Relaxed surfaces of CaRhO3 (Pnma)

Miller indices refer to the conventional cell with roughly a = 5.6 Å, b = 7.6 Å, c = 5.3 Å. A slab's termination, or an adsorbate's site, needn't be the most stable one. Unless it was free, the lattice is the bulk crystal's, which may come from another functional.

A (121) slab (16 Ca, 48 O and 16 Rh atoms, net moment 16 μB), relaxed in r2SCAN:
80
Lattice="7.6929 0 0 -0.4007 10.8193 0 0 0 25.4685" pbc="T T F"
O 7.099 9.33 7.565
O 3.73 1.655 7.712
O -0.125 3.679 7.707
O 4.034 6.984 7.73
O 1.959 5.333 8.128
Ca 1.913 2.863 8.435
Ca 5.639 2.81 8.531
O 1.732 10.281 8.594
Rh 0.108 5.237 8.737
Ca 2.134 8.02 8.738
Rh -0.257 10.659 8.73
Rh 3.985 0.12 8.759
O 5.959 0.547 8.778
Rh 3.811 5.493 8.81
Ca 5.818 7.878 8.88
O 5.8 5.328 9.141
O 0.221 7.086 9.551
O 3.603 3.728 9.719
O 4.082 9.162 9.669
O 0.684 1.474 9.766
O 3.15 6.562 10.276
O 0.608 4.317 10.354
O 7.102 9.668 10.376
O 3.776 0.891 10.511
O 5.976 2.696 10.776
Ca 5.847 0.198 11.226
Ca 1.823 0.091 11.315
O 5.747 7.446 11.303
Rh -0.006 8.036 11.324
O 1.901 8.668 11.304
Rh 0.204 2.644 11.359
Rh 4.056 2.662 11.363
Rh 3.836 8.058 11.355
Ca 6.209 5.217 11.494
Ca 2.22 5.101 11.758
O 2.131 2.613 11.941
O 4.297 4.38 12.366
O 0.501 6.425 12.43
O 7.572 0.975 12.461
O 4.369 9.563 12.555
O 7.37 3.802 12.914
O 4.568 1.571 13.007
O 3.546 6.94 13.039
O -0.25 8.985 13.103
O 1.915 10.752 13.528
Ca 1.827 8.264 13.71
Ca 5.531 8.148 13.974
Rh 0.211 5.307 14.114
Rh 4.053 5.329 14.144
Rh -0.009 10.703 14.105
Rh 3.843 10.721 14.11
Ca 6.293 2.348 14.243
Ca 2.625 2.455 14.154
O 2.145 4.697 14.165
O 5.993 5.919 14.166
O 5.764 10.669 14.692
O 0.671 1.655 14.958
O 4.638 3.697 15.092
O 3.439 9.048 15.114
O 0.897 6.803 15.192
O 3.764 1.072 15.703
O 0.444 9.637 15.749
O -0.036 4.203 15.799
O 3.826 6.279 15.917
O 5.939 8.037 16.328
Ca 5.921 5.487 16.589
O 6.181 1.998 16.69
Rh 0.463 2.426 16.709
Rh 4.304 2.706 16.738
Ca 1.913 5.345 16.731
Rh 0.236 7.872 16.658
Rh 3.939 8.128 16.731
O 2.315 3.084 16.875
Ca 6.1 10.555 16.937
Ca 2.134 10.503 17.033
O 2.088 8.032 17.34
O 0.012 6.381 17.739
O 0.718 0.89 17.756
O 4.172 9.686 17.761
O 4.641 4.035 17.904

A (201) slab (20 Ca, 60 O and 20 Rh atoms, net moment 20 μB), relaxed in r2SCAN with the first 35 atoms held:
100
Lattice="7.6182 0 0 0 11.9719 0 0 0 27.1694" pbc="T T F"
O 4.203 0.128 11.508
O 7.224 0.128 11.508
O 5.714 2.479 11.723
Ca 1.905 7.989 11.66
O 4.203 6.659 11.795
O 7.224 6.659 11.795
Ca 5.714 4.683 12.255
O 5.714 9.838 12.447
Rh 0 10.414 12.529
Rh 3.809 10.414 12.529
O 1.905 10.99 12.612
Ca 1.905 4.174 12.804
O 0.394 2.197 13.263
O 3.415 2.197 13.263
O 1.905 6.377 13.335
Ca 5.714 0.868 13.398
O 0.394 8.728 13.55
O 3.415 8.728 13.55
Rh 0 6.771 13.763
Rh 3.809 6.771 13.763
O 4.203 4.814 13.977
O 7.224 4.814 13.977
Ca 1.905 0.703 14.129
O 5.714 7.165 14.192
O 4.203 11.345 14.264
O 7.224 11.345 14.264
Ca 5.714 9.369 14.723
O 5.714 2.552 14.915
Rh 0 3.128 14.997
Rh 3.809 3.128 14.997
O 1.905 3.704 15.08
Ca 1.905 8.859 15.272
O 0.394 6.883 15.731
O 3.415 6.883 15.731
O 1.905 11.063 15.803
O 5.714 0.676 7.606
Ca 1.905 6.443 7.909
Rh 0.015 0.74 8.004
Rh 3.794 0.74 8.004
O 1.905 1.239 7.982
O 0.378 10.897 8.088
O 3.431 10.897 8.088
O 0.299 4.784 8.307
O 3.51 4.784 8.307
Ca 5.714 3.671 8.411
O 1.905 8.686 8.358
Rh 0.042 9.18 8.867
Rh 3.767 9.18 8.867
O 4.199 7.333 9.024
O 7.228 7.333 9.024
Ca 1.905 3.304 9.166
O 4.179 2.069 9.322
O 7.249 2.069 9.322
O 5.714 9.674 9.257
Ca 5.714 11.78 9.941
O 5.714 5.091 10.019
Rh 0.002 5.681 10.056
Rh 3.807 5.681 10.056
O 1.905 6.272 10.119
Ca 1.905 11.445 10.305
O 0.496 9.543 10.745
O 3.313 9.543 10.745
O 1.905 1.685 10.87
Ca 5.714 8.1 10.94
O 0.415 4.05 11.096
O 3.394 4.05 11.096
Rh 3.815 2.116 11.302
Rh 7.612 2.116 11.302
Ca 5.714 5.625 15.844
O 0.406 1.46 16.074
O 3.403 1.46 16.074
Rh 0.027 11.46 16.252
Rh 3.782 11.46 16.252
O 4.217 9.513 16.441
O 7.211 9.513 16.441
Ca 1.905 5.432 16.56
O 4.296 4.077 16.701
O 7.131 4.077 16.701
O 5.714 11.863 16.68
Ca 5.714 2.061 17.279
O 5.714 7.293 17.373
Rh 0.007 7.861 17.476
Rh 3.802 7.861 17.476
O 1.905 8.416 17.502
Ca 1.905 1.524 17.918
O 1.905 3.817 18.133
O 0.359 11.567 18.149
O 3.45 11.567 18.149
Ca 5.714 10.258 18.324
O 0.292 6.134 18.469
O 3.517 6.134 18.469
Rh 3.844 4.234 18.582
Rh 7.584 4.234 18.582
Ca 1.905 10.032 18.928
O 4.027 2.466 18.964
O 7.4 2.466 18.964
O 5.714 4.652 19.172
O 4.139 8.737 19.184
O 7.289 8.737 19.184
Ca 5.714 6.94 19.534

A (101) slab (12 Ca, 36 O and 12 Rh atoms, net moment 11.9 μB), relaxed in r2SCAN with the first 20 atoms held:
60
Lattice="7.6182 0 0 0 7.6929 0 0 0 25.4747" pbc="T T F"
O 1.905 3.01 11.351
O 4.203 1.323 11.457
O 7.224 1.323 11.457
O 5.714 6.573 11.62
Rh 0 3.245 11.883
Rh 3.809 3.245 11.883
Rh 0 7.092 11.883
Rh 3.809 7.092 11.883
O 1.905 7.611 12.146
O 0.394 5.167 12.309
O 3.415 5.167 12.309
O 5.714 3.481 12.415
Ca 5.714 1.417 13.484
Ca 5.714 5.398 13.625
O 0.394 2.72 13.783
O 3.415 2.72 13.783
O 4.203 7.417 13.825
O 7.224 7.417 13.825
Ca 1.905 4.739 13.982
Ca 1.905 1.027 14.123
O 4.107 5.377 7.643
O 7.32 5.377 7.643
O 1.905 7.171 7.566
O 5.714 3.124 7.799
Rh 3.819 3.498 8.144
Rh 7.608 3.498 8.144
Rh 0.07 7.233 8.105
Rh 3.739 7.233 8.105
O 1.905 3.788 8.196
O 5.714 7.493 8.449
O 0.232 1.528 8.563
O 3.577 1.528 8.563
Ca 5.714 5.508 9.594
Ca 5.714 1.686 9.707
O 4.198 3.865 10.029
O 7.229 3.865 10.029
O 0.431 6.728 9.959
O 3.378 6.728 9.959
Ca 1.905 1.116 10.087
Ca 1.905 5.023 10.25
O 1.905 6.635 15.26
O 4.244 4.973 15.353
O 7.183 4.973 15.353
O 5.714 2.518 15.478
Rh 3.82 3.06 15.73
Rh 7.608 3.06 15.73
Rh 3.825 6.877 15.751
Rh 7.602 6.877 15.751
O 1.905 3.566 15.946
O 0.367 1.119 16.186
O 3.442 1.119 16.186
O 5.714 7.132 16.34
Ca 5.714 5.024 17.335
Ca 5.714 1.452 17.399
Ca 1.905 0.505 17.666
O 4.111 3.284 17.667
O 7.317 3.284 17.667
Ca 1.905 4.833 17.694
O 0.327 6.503 17.7
O 3.482 6.503 17.7

A (010) slab (8 Ca, 24 O and 8 Rh atoms, net moment 8 μB), relaxed in r2SCAN with the first 14 atoms held:
40
Lattice="5.2961 0 0 0 5.5796 0 0 0 28.7461" pbc="T T F"
O 3.664 1.101 12.829
O 4.28 3.891 12.829
Rh 0 0 13.224
Rh 2.648 2.79 13.224
O 1.016 1.689 13.618
O 1.632 4.479 13.618
Ca 2.551 0.362 15.128
O 3.196 2.594 15.128
Ca 0.097 3.151 15.128
O 4.748 5.384 15.128
O 1.016 1.689 16.638
O 1.632 4.479 16.638
Rh 0 0 17.033
Rh 2.648 2.79 17.033
O 3.008 2.64 7.462
O 4.936 5.43 7.462
Ca 2.718 0.367 7.693
Ca 5.226 3.156 7.693
O 1.004 1.685 9.014
O 1.645 4.474 9.014
Rh 2.641 2.775 9.398
Rh 0.007 5.565 9.398
O 3.64 1.062 9.748
O 4.304 3.852 9.748
O 0.533 0.176 11.322
Ca 5.203 2.419 11.329
O 2.115 2.966 11.322
Ca 2.741 5.209 11.329
O 3.674 1.116 17.446
O 4.27 3.906 17.446
O 0.614 0.253 18.912
O 2.034 3.043 18.912
Ca 5.143 2.455 18.985
Ca 2.801 5.245 18.985
O 3.766 1.155 20.45
O 4.178 3.945 20.45
Rh 2.55 2.727 20.764
Rh 0.098 5.516 20.764
O 1.101 1.567 21.233
O 1.547 4.356 21.233

A (001) slab (8 Ca, 24 O and 8 Rh atoms, net moment 8 μB), relaxed in r2SCAN:
40
Lattice="5.5796 0 0 0 7.6182 0 0 0 24.9962" pbc="T T F"
O 3.834 3.989 7.63
O 3.834 7.438 7.63
O 5.53 1.905 8.073
Ca 3.011 1.905 8.387
Ca 2.559 5.714 8.447
Rh 5.409 0.037 8.619
Rh 5.409 3.773 8.619
O 0.221 5.714 8.83
O 1.688 0.337 9.507
O 1.688 3.472 9.507
O 4.517 0.404 10.291
O 4.517 3.405 10.291
O 3.038 5.714 10.605
Ca 0.434 1.905 11.117
Rh 2.799 3.81 11.163
Ca 5.27 5.714 11.239
Rh 2.799 7.617 11.163
O 2.601 1.905 11.724
O 1.112 4.211 12.178
O 1.112 7.217 12.178
O 3.902 4.211 12.818
O 3.902 7.217 12.818
O 5.39 1.905 13.272
Rh 0.009 3.81 13.833
Ca 2.481 5.714 13.757
Rh 0.009 7.617 13.833
Ca 3.223 1.905 13.879
O 0.248 5.714 14.391
O 1.728 0.404 14.705
O 1.728 3.405 14.705
O 4.478 0.337 15.49
O 4.478 3.472 15.49
O 3.011 5.714 16.166
Rh 2.62 0.037 16.377
Rh 2.62 3.773 16.377
Ca 5.349 5.714 16.549
Ca 0.221 1.905 16.609
O 2.74 1.905 16.923
O 1.044 3.989 17.366
O 1.044 7.438 17.366

A (201) slab (20 Ca, 60 O and 20 Rh atoms, net moment 20 μB), relaxed in r2SCAN:
100
Lattice="7.6182 0 0 0 11.9719 0 0 0 27.3614" pbc="T T F"
O 2.217 1.992 7.088
Rh 3.304 0.938 7.926
Ca 1.894 6.578 7.873
O 0.249 4.875 8.217
O 1.922 8.882 8.247
O 3.476 4.82 8.273
O 3.719 11.186 8.286
Ca 5.783 3.667 8.394
O 0.288 11.097 8.518
Rh 3.779 9.246 8.819
O 4.16 7.369 8.935
Rh 0.049 9.31 8.852
Ca 1.751 3.369 9.047
O 7.32 7.424 8.997
O 4.298 1.926 9.184
O 7.199 2.063 9.334
O 5.716 9.728 9.251
Ca 5.915 0.019 9.553
O 5.696 5.133 9.97
Rh 3.793 5.694 9.982
Rh 7.592 5.724 9.984
O 1.892 6.285 10.048
Ca 1.871 11.467 10.244
O 1.903 1.727 10.712
O 3.315 9.507 10.704
O 0.463 9.463 10.753
Ca 5.703 8.115 10.868
O 3.397 4.037 10.988
O 0.398 4.085 11.025
Rh 3.825 2.095 11.175
Rh 7.594 2.138 11.209
O 4.217 0.123 11.288
O 7.243 0.141 11.379
Ca 1.915 7.94 11.614
O 5.712 2.505 11.673
O 4.164 6.664 11.722
O 7.228 6.676 11.739
Ca 5.724 4.697 12.222
O 5.724 9.854 12.34
Rh 7.611 10.443 12.449
Rh 3.837 10.452 12.4
O 1.911 11.039 12.499
Ca 1.916 4.155 12.741
O 0.379 2.209 13.201
O 3.414 2.172 13.162
Ca 5.702 0.869 13.295
O 1.9 6.359 13.274
O 3.422 8.74 13.436
O 0.376 8.745 13.475
Rh 3.807 6.773 13.677
Rh 7.616 6.769 13.684
O 4.185 4.798 13.886
O 7.231 4.803 13.925
Ca 1.893 0.701 14.066
O 5.709 7.183 14.088
O 4.189 11.334 14.161
O 7.223 11.371 14.199
Ca 5.725 9.387 14.62
O 5.721 2.503 14.863
Rh 3.802 3.099 14.913
Rh 0.028 3.09 14.962
O 1.915 3.689 15.022
Ca 1.915 8.845 15.14
O 0.355 6.878 15.639
O 3.419 6.866 15.623
Ca 5.724 5.602 15.747
O 1.903 11.037 15.688
O 3.434 1.43 15.983
O 0.408 1.448 16.073
Rh 0.016 11.447 16.186
Rh 3.785 11.404 16.152
O 4.207 9.457 16.336
O 7.206 9.506 16.373
Ca 1.894 5.427 16.493
O 4.273 4.08 16.608
O 5.712 11.815 16.65
O 7.124 4.035 16.657
Ca 5.68 2.075 17.117
O 5.702 7.257 17.313
Rh 3.782 7.818 17.377
Rh 7.603 7.848 17.379
O 1.887 8.41 17.391
Ca 2.106 1.551 17.808
O 3.39 11.48 18.027
O 1.907 3.815 18.11
O 0.489 11.616 18.177
Ca 5.56 10.174 18.315
O 3.51 6.118 18.364
O 0.351 6.173 18.426
Rh 3.858 4.232 18.51
Rh 7.588 4.296 18.542
O 4.097 2.445 18.844
Ca 1.974 9.875 18.968
O 7.528 2.356 19.075
O 5.731 4.66 19.114
O 4.058 8.668 19.145
O 7.285 8.722 19.089
Rh 7.113 0.632 19.435
Ca 5.703 6.964 19.488
O 6.026 11.55 20.273

A (102) slab (20 Ca, 60 O and 20 Rh atoms, net moment 20 μB), relaxed in r2SCAN:
100
Lattice="7.6182 0 0 0 12.3521 0 0 0 27.1156" pbc="T T F"
O 5.235 1.593 6.982
Ca 5.716 9.102 7.782
Rh 4.085 2.443 7.972
O 7.375 10.62 8.245
O 4.163 10.709 8.323
O 3.426 4.084 8.432
O 5.693 5.683 8.39
O 0.22 4.192 8.618
Ca 5.944 12.307 8.612
Rh 0.022 5.988 8.931
Rh 3.81 5.991 8.905
Ca 1.867 11.729 8.899
O 4.252 7.92 8.99
O 7.206 7.916 8.971
O 1.895 6.384 9.133
O 3.326 1.258 9.198
O 0.339 1.136 9.289
O 1.928 9.446 9.426
Ca 1.679 3.03 9.929
Ca 5.809 3.857 9.934
Rh 0.064 9.601 9.932
Rh 3.772 9.638 9.934
O 5.73 9.747 10.435
O 5.718 0.505 10.739
O 4.271 5.663 10.773
O 7.173 5.71 10.811
Ca 5.697 7.476 10.944
O 0.459 11.279 10.966
O 3.38 11.309 10.954
Rh 0.042 0.861 11.174
Rh 3.787 0.903 11.155
O 7.25 2.845 11.35
O 4.198 2.864 11.288
Ca 1.923 6.824 11.447
O 1.903 1.364 11.567
O 0.369 8.491 11.625
O 3.464 8.5 11.625
O 1.906 4.501 11.709
Rh 3.794 4.519 12.33
Ca 5.721 11.1 12.269
Rh 0.026 4.547 12.374
Ca 1.918 10.375 12.461
O 5.718 4.555 12.944
O 4.219 0.589 13.097
O 7.242 0.577 13.132
O 5.719 7.77 13.166
Ca 5.73 2.296 13.298
O 0.419 6.235 13.384
O 3.401 6.225 13.361
Rh 0.004 8.201 13.555
Rh 3.813 8.194 13.561
O 4.228 10.159 13.732
Ca 1.92 1.746 13.818
O 7.21 10.169 13.755
O 1.91 8.625 13.95
O 0.41 3.454 14.018
O 3.433 3.465 13.983
O 1.909 11.84 14.172
Ca 5.727 6.019 14.654
Rh 3.835 11.847 14.742
Ca 1.912 5.295 14.846
Rh 7.604 11.876 14.785
O 5.715 11.894 15.406
O 5.713 2.679 15.548
O 4.178 7.903 15.49
O 7.273 7.894 15.491
Ca 5.732 9.57 15.668
O 0.389 1.178 15.827
O 3.441 1.197 15.766
Rh 3.851 3.181 15.942
Rh 7.596 3.14 15.961
O 4.268 5.116 16.15
O 7.189 5.086 16.161
Ca 1.888 8.919 16.172
O 0.462 10.732 16.343
O 3.364 10.685 16.305
O 1.909 3.538 16.377
O 1.921 6.648 16.68
Ca 2 0.185 17.181
Ca 5.488 1.013 17.187
Rh 3.873 6.793 17.183
Rh 7.581 6.757 17.181
O 5.737 6.949 17.69
O 4.148 2.906 17.827
O 7.135 2.784 17.917
O 5.705 10.01 17.983
O 0.443 8.475 18.125
O 3.397 8.479 18.145
Ca 5.676 4.665 18.217
Rh 0.001 10.404 18.21
Rh 3.831 10.406 18.185
Ca 2.135 4.087 18.504
O 4.029 12.203 18.497
O 1.884 10.711 18.725
O 7.235 12.31 18.684
O 0.354 5.686 18.793
O 3.566 5.774 18.87
Rh 0.276 1.599 19.144
Ca 1.907 7.292 19.334
O 1.426 2.45 20.134

A (210) slab (16 Ca, 48 O and 16 Rh atoms, net moment 16 μB), relaxed in r2SCAN:
80
Lattice="5.2961 0 0 0 16.2259 0 0 0 25.4986" pbc="T T F"
O 1.595 12.215 7.775
O 4.851 14.097 7.77
O 0.875 4.579 7.877
O 3.131 6.118 7.962
Rh 5.163 15.89 8.1
O 3.87 0.904 8.369
Ca 0.081 6.697 8.394
O 1.513 0.263 8.53
Ca 2.604 14.126 8.484
O 4.375 8.991 8.606
Rh 2.484 4.71 8.86
Rh 0.108 12.516 8.871
Ca 5.234 2.811 9.027
Ca 2.643 10.48 9.057
O 1.538 8.401 9.291
O 2.146 2.83 9.497
O 0.613 10.932 9.891
O 3.631 12.568 9.923
Rh 2.708 0.946 10.001
O 4.217 4.543 10.013
Rh 5.287 9.081 10.207
O 0.999 13.646 10.213
O 1.679 5.484 10.423
O 3.195 15.254 10.417
O 4.721 7.186 10.545
O 4.335 1.681 10.919
Ca 2.55 7.485 11.137
O 3.608 9.826 11.116
Ca 0.065 15.507 11.147
Rh 5.241 5.488 11.442
Rh 2.624 13.562 11.416
O 1.585 1.11 11.727
Ca 2.739 3.546 11.67
O 0.99 9.282 11.925
Ca 5.12 11.687 11.866
O 0.544 3.76 12.225
O 2.047 11.893 12.341
O 3.64 5.477 12.611
O 4.252 13.642 12.601
Rh 5.261 1.906 12.668
Rh 2.613 10.044 12.831
O 0.992 6.473 12.887
O 1.604 14.535 12.897
O 4.695 0.057 13.158
O 3.192 8.19 13.274
Ca 2.471 0.263 13.633
O 3.638 2.668 13.574
Ca 0.091 8.405 13.829
O 4.233 10.84 13.772
Rh 2.593 6.463 14.057
Rh 5.272 14.614 14.083
O 0.959 2.124 14.383
Ca 5.198 4.465 14.362
Ca 2.713 12.669 14.352
O 1.686 10.269 14.579
O 2.073 4.764 14.953
O 4.327 6.466 15.075
O 0.547 12.922 15.081
Rh 2.639 2.869 15.292
O 3.647 14.53 15.285
O 1.569 7.407 15.485
Rh 0.06 11.004 15.498
O 3.262 1.019 15.607
O 0.983 15.608 15.576
O 4.794 9.12 16.002
O 4.187 3.55 16.208
Ca 5.291 1.47 16.442
Ca 2.586 9.14 16.472
Rh 5.132 7.24 16.639
Rh 2.756 15.66 16.628
O 1.727 2.959 16.892
O 4.161 11.687 16.969
Ca 5.252 14.05 17.014
Ca 2.729 5.253 17.105
O 1.221 11.046 17.129
Rh 2.515 12.286 17.399
O 0.483 5.832 17.536
O 3.523 7.371 17.622
O 2.203 14.079 17.728
O 4.244 15.961 17.723

A (112) slab (20 Ca, 60 O and 20 Rh atoms, net moment 18 μB), relaxed in r2SCAN with the first 36 atoms held:
100
Lattice="9.4429 0 0 -2.8492 10.445 0 0 0 25.9921" pbc="T T F"
Rh 4.721 4.028 11
O 4.949 8.139 11.019
Rh 3.297 9.251 11
O 1.645 10.363 10.982
O 6.143 2.644 11.178
O 1.757 0.287 11.308
O 6.038 5.517 11.303
Ca 0.326 8.483 11.339
Ca 1.323 2.757 11.635
O 0.68 6.231 11.598
O 7.115 0.198 12.075
Rh 7.794 2.088 12.142
Rh 6.37 7.311 12.142
O -0.969 3.979 12.208
Ca 4.823 1.419 12.648
O 2.617 8.39 12.685
Ca 2.971 6.139 12.944
O 4.389 3.889 12.975
O 6.702 9.104 12.98
O 0.004 1.532 13.105
Rh 1.425 0.148 13.283
O 1.652 4.259 13.301
Rh 0 5.371 13.283
O -1.652 6.483 13.264
O -0.004 9.21 13.461
O 2.741 1.637 13.586
Ca 6.472 4.603 13.621
O 5.054 6.852 13.59
O 6.826 2.351 13.88
Ca 4.62 9.322 13.917
Rh 3.073 3.431 14.424
O 0.969 6.763 14.357
Rh 1.648 8.653 14.424
O 5.178 0.099 14.491
Ca -1.323 7.984 14.931
O -0.68 4.511 14.967
O 4.081 8.364 7.372
O 8.345 1.142 7.748
Rh 5.196 9.7 7.905
O 7.921 3.571 7.999
Rh 6.685 4.869 8.143
O 6.704 6.689 8.125
Ca 2.005 9.28 8.129
O -2.451 9.408 8.107
O 2.601 5.637 8.216
O 4.337 1.161 8.346
Ca 3.012 3.377 8.51
O 1.642 1.536 8.717
Rh -0.052 2.499 8.72
Rh -1.407 7.975 8.788
O -0.078 6.488 8.877
O 5.145 4.183 8.992
Ca 6.359 1.876 9.076
O 0.004 9.32 9.091
Ca 4.404 6.765 9.231
O 3.879 10.119 9.302
O 0.933 4.013 9.717
Rh 3.08 0.718 9.812
Rh 1.609 5.929 9.769
O 2.34 7.838 9.853
O 8.712 1.748 10.403
Ca -1.23 5.351 10.509
O 3.4 2.53 10.654
O -1.748 7.819 10.715
Ca 6.317 9.989 10.748
O 3.288 5.421 10.791
Ca -0.41 2.267 15.205
O 3.396 5.211 15.252
O -1.717 10.404 15.269
O 3.293 8.068 15.373
Rh 4.75 6.694 15.545
O 7.768 0.335 15.633
Rh 6.13 1.498 15.574
O 4.5 2.646 15.565
O 6.154 5.328 15.737
O 1.749 2.815 15.772
Ca 3.219 0.757 16.003
O 6.093 8.139 15.999
O 0.741 8.955 16.22
O 7.06 2.947 16.727
Ca 1.735 5.828 16.691
O -0.737 6.607 16.661
Rh 7.854 4.823 16.758
Rh 6.391 10.015 16.767
O 5.48 0.802 17.279
Ca 4.847 4.181 17.264
O 4.165 6.58 17.397
Ca 3.06 8.995 17.382
O 0.037 1.419 17.45
O 0.075 4.211 17.608
Rh 1.507 2.81 17.664
Rh -0.179 8.029 17.728
O 2.68 4.207 18.033
O -1.725 9.069 17.958
O 2.635 1.498 18.131
Ca 6.045 7.43 18.233
Ca 7.437 1.387 18.306
O 6.814 5.207 18.294
O 5.087 9.603 18.251
O 1.46 7.703 18.446

A (211) slab (20 Ca, 60 O and 20 Rh atoms, net moment 18 μB), relaxed in r2SCAN with the first 38 atoms held:
100
Lattice="9.2782 0 0 3.2321 10.333 0 0 0 27.085" pbc="T T F"
Ca 3.124 1.825 11.358
O 3.488 4.328 11.387
O 9.748 6.245 11.541
O 5.456 8.751 11.609
O 8.127 4.01 11.882
Ca 4.74 6.601 11.967
Rh 9.383 2.477 12.206
Rh 10.999 7.644 12.206
Ca 7.979 8.687 12.446
O 1.36 0.944 12.531
O 7.263 6.537 12.804
O 2.971 9.043 12.872
O 5.999 0.627 13.026
Ca 6.363 3.13 13.054
O 1.355 3.666 13.201
O 2.624 6.219 13.299
Rh 3.232 4.307 13.38
Rh 4.848 9.474 13.38
O 3.84 2.396 13.462
O 5.109 4.949 13.56
Ca 9.379 5.485 13.706
O 9.743 7.988 13.735
O 6.725 9.905 13.889
O 8.479 2.078 13.957
O 5.104 7.67 14.23
Ca 10.995 10.261 14.315
Rh 4.744 0.971 14.554
Rh 6.36 6.137 14.554
Ca 1.724 2.014 14.794
O 7.615 4.604 14.879
O 5.995 2.37 15.22
O 4.24 10.197 15.152
O 2.976 4.287 15.374
Ca 3.34 6.79 15.403
O 7.611 7.326 15.549
O 8.879 9.879 15.647
Rh 7.871 2.801 15.728
Rh 9.487 7.967 15.728
O 9.284 2.238 7.596
Rh 8.576 0.566 8.15
O 11.756 9.042 8.172
O 7.499 9.489 8.178
Ca 4.855 1.39 8.311
O 5.867 3.599 8.335
Ca 6.373 5.997 8.43
O 10.84 6.7 8.387
O 3.933 5.447 8.72
Rh 1.377 1.951 8.846
Rh 3.284 7.295 8.759
O 5.134 7.964 8.852
O 6.844 0.654 9.031
Ca 9.476 8.465 8.952
O 3.242 2.697 9.056
O 8.445 5.203 9.284
O 1.988 0.337 9.72
Ca 7.677 3.094 9.672
Rh 6.436 9.134 9.739
Rh 4.68 4.012 9.844
Ca 1.645 5.075 9.973
O 7.675 7.606 10.126
O 0.957 2.931 10.467
O 5.993 5.376 10.511
O 3.021 7.274 10.696
O 4.423 0.041 10.755
Ca 3.396 9.734 10.764
O 5.614 2.534 10.893
Rh 6.338 0.634 11.027
Rh 7.883 5.808 11.038
O 10.193 9.069 11.047
O 8.184 1.309 11.184
O 10.095 6.048 15.824
O 11.363 8.613 15.895
O 3.449 1.318 16.05
Ca 6.359 9.138 16.128
O 9.745 3.221 16.269
O 5.481 5.644 16.281
Ca 4.657 3.538 16.583
O 8.097 1.032 16.733
Rh 1.696 4.64 16.934
Rh 3.325 9.767 16.99
O 4.551 8.161 17.107
Ca 8.034 5.813 17.241
O 7.346 3.614 17.487
O 3.011 6.008 17.594
O 9.154 7.964 17.635
Ca 9.514 10.272 17.789
O 1.308 0.659 17.935
Rh 3.177 1.307 17.996
O 2.523 3.132 17.955
Rh 4.945 6.39 17.999
O 5.139 1.931 18.21
O 7.109 9.991 18.258
Ca 9.379 2.613 18.45
O 9.841 5.018 18.469
O 11.586 9.329 18.526
O 6.511 6.838 18.713
O 4.982 4.587 18.835
Ca 10.825 7.146 18.767
Rh 6.28 3.233 19.071
O 7.621 2.812 20.131

A (011) slab (12 Ca, 36 O and 12 Rh atoms, net moment 12 μB), relaxed in r2SCAN:
60
Lattice="5.5796 0 0 0 9.2782 0 0 0 29.3399" pbc="T T F"
O 3.204 9.177 7.793
Rh 2.792 1.482 8.538
O 2.905 3.409 8.725
O 1.004 1.403 9.088
Ca 5.368 3.631 9.182
O 1.527 5.713 9.295
Ca 3.033 7.45 9.269
O 4.31 5.604 9.618
O 4.188 1.536 9.84
Rh 2.731 4.694 10.301
Rh 0.013 0.295 10.384
O 1.643 8.486 10.801
O 1.119 3.638 10.966
O 4.375 8.193 11.13
Ca 0.248 6.395 11.258
Ca 2.495 1.765 11.529
O 3.901 3.574 11.472
O 2.499 5.992 11.794
O 0.249 1.298 12.025
Rh 2.77 7.877 12.39
Rh 5.549 3.191 12.53
O 5.38 5.096 13.09
O 3 0.428 13.207
O 1.066 7.625 13.454
O 1.687 2.972 13.584
Ca 3.125 4.767 13.624
Ca 5.186 0.072 13.838
O 3.888 7.244 13.949
O 4.454 2.614 14.113
Rh 5.57 6.351 14.592
Rh 2.78 1.729 14.748
O 1.664 5.466 15.227
O 1.099 0.836 15.391
Ca 2.396 8.008 15.502
Ca 0.335 3.313 15.716
O 4.477 5.109 15.756
O 3.856 0.456 15.886
O 0.21 7.652 16.133
O 2.59 2.985 16.25
Rh 2.759 4.889 16.81
Rh 5.56 0.203 16.95
O 3.039 6.782 17.315
O 5.289 2.088 17.546
Ca 5.285 6.315 17.811
O 1.111 4.507 17.868
Ca 3.038 1.685 18.082
O 1.585 9.165 18.21
O 3.908 4.442 18.374
O 4.433 8.872 18.539
Rh 5.521 3.387 19.039
Rh 2.803 7.785 18.956
O 1.398 6.544 19.5
O 1.52 2.476 19.722
O 4.317 2.367 20.045
Ca 0.243 0.63 20.071
Ca 2.578 4.449 20.158
O 3.794 6.677 20.252
O 0.116 4.671 20.615
Rh 0.003 6.598 20.802
O 0.415 8.181 21.547

A (111) slab (12 Ca, 36 O and 12 Rh atoms, net moment 12 μB), relaxed in r2SCAN with the first 23 atoms held:
60
Lattice="7.6929 0 0 3.6461 8.5318 0 0 0 25.7735" pbc="T T F"
O 7.374 6.655 10.94
O 2.323 0.486 11.36
O 7.568 3.847 11.404
Rh 4.047 8.474 11.563
Rh 7.893 8.474 11.563
O 4.572 4.57 11.721
O 9.818 7.93 11.765
O 4.766 1.761 12.185
Ca 2.553 5.829 12.579
O 2.323 3.183 12.72
Ca 6.265 5.765 12.705
O 7.858 1.403 12.895
O 4.572 7.267 13.081
Rh 4.247 3.344 13.277
Rh 8.094 3.344 13.277
O 7.568 7.952 13.474
O 8.329 5.284 13.66
Ca 2.229 0.922 13.849
O 6.172 3.504 13.835
Ca 5.941 0.859 13.976
O 3.728 4.926 14.37
O 3.922 2.117 14.834
O 10.016 7.289 14.79
O 11.228 8.471 7.604
O 5.891 2.118 7.919
Rh 7.846 1.607 8.232
O 2.19 1.184 8.339
Rh 4.077 1.791 8.345
O 8.108 6.307 8.382
O 8.225 3.438 8.742
Ca 6.187 7.531 9.089
O 5.938 4.956 9.255
Ca 9.884 7.496 9.275
O 4.482 0.361 9.595
O 3.785 3.135 9.645
Rh 7.891 5.106 9.777
Rh 4.109 5.054 9.89
O 7.475 1.149 10.105
O 4.263 7.005 10.183
O 9.82 5.278 10.336
Ca 5.901 2.734 10.483
Ca 1.804 2.603 10.583
Rh 4.225 6.724 14.969
Rh 8.092 6.711 15.034
O 8.604 2.878 15.217
O 6.17 6.15 15.276
O 4.893 8.487 15.586
Ca 6.654 4.041 15.99
O 6.406 1.375 16.209
Ca 2.666 4.217 16.275
O 7.84 8.221 16.495
Rh 4.393 1.692 16.631
O 8.488 5.612 16.636
Rh 0.703 1.472 16.684
O 3.969 6.156 16.834
Ca 9.998 7.653 17.136
O 2.518 1.917 17.225
O 4.778 3.405 17.22
Ca 5.862 7.401 17.315
O 0.462 0.285 18.112
